Relaxed structures: P63/mmc BN(0001) on R-3c Ga2O3(0001)

4 cells of BN(0001) on 1 of Ga2O3(0001), with [2-1-10] along [1-210]; the film is strained by −0.4% and −0.4% in the plane and +0.1% along its normal. The learned potential PET-MAD placed the film on the substrate, for up to three pairs of terminations. DFT then relaxed up to 6 Å on each side of the interface, with the rest of the substrate held and the rest of the film rigid, and the same atoms of each slab alone.

The strained slab of P63/mmc BN(0001) alone (24 B and 24 N atoms), relaxed in r2SCAN+rVV10:
48
Lattice="4.9855 0 0 -2.4927 4.3175 0 0 0 30.24" pbc="T T F"
N 1.269 0.698 6.826
N 3.762 0.697 6.826
B -1.223 2.136 6.825
B 1.27 2.137 6.825
N 0.023 2.856 6.826
N 2.515 2.856 6.826
B -2.47 4.295 6.826
B 0.023 4.295 6.825
B 1.265 0.69 10.151
B 3.758 0.69 10.151
N -1.228 2.129 10.151
N 1.265 2.129 10.151
B 0.018 2.849 10.151
B 2.511 2.849 10.151
N -2.475 4.288 10.151
N 0.019 4.288 10.151
N 1.258 0.699 13.502
N 3.75 0.699 13.502
B 1.258 2.138 13.502
B 3.75 2.138 13.502
N 0.011 2.858 13.502
N 2.504 2.858 13.502
B 0.011 4.297 13.502
B 2.504 4.297 13.502
B 1.258 0.699 16.741
B 3.75 0.699 16.741
N 1.258 2.138 16.741
N 3.75 2.138 16.741
B 0.011 2.858 16.741
B 2.504 2.858 16.741
N 0.011 4.297 16.741
N 2.504 4.297 16.741
N 1.246 0.69 20.098
N 3.739 0.69 20.098
B 1.246 2.129 20.098
B 3.739 2.129 20.098
N 0 2.849 20.098
N 2.493 2.849 20.098
B 0 4.288 20.098
B 2.493 4.288 20.098
B 1.273 0.7 23.414
B 3.766 0.7 23.414
N -1.22 2.14 23.415
N 1.273 2.14 23.415
B 0.026 2.859 23.414
B 2.519 2.859 23.414
N -2.466 4.298 23.415
N 0.026 4.298 23.415
